Relaxed structures from a DFT study of the gas-phase reaction MoCl5 + cyclo[NHSiH2NHSiH2] → Mo(NHSiH2NHSiH2Cl)Cl4; second reactant: a molecular model of a silazane ring of two Si, surface modeled: silicon nitride

They can include metastable forms and fragments. Learned potentials proposed many of the starting structures.

A free molecule (5 Cl, 6 H, 1 Mo, 2 N and 2 Si atoms, doublet), relaxed in ωB97X-D3(BJ):
16
pbc="F F F"
Mo 1.386 1.614 -1.075
Cl 1.398 0.142 -2.751
Cl 2.786 3.27 -0.518
Cl 0.07 3.07 -2.256
Cl 2.663 0.155 0.217
N -0.02 1.369 0.115
H -0.859 1.897 -0.117
Si -0.196 0.167 1.412
H -1.598 0.37 1.852
H 0.765 0.465 2.486
N -0.106 -1.445 0.839
H 0.817 -1.777 0.589
Si -1.432 -2.239 0.098
H -1.016 -3.589 -0.332
H -2.59 -2.262 1.014
Cl -2.068 -1.208 -1.574
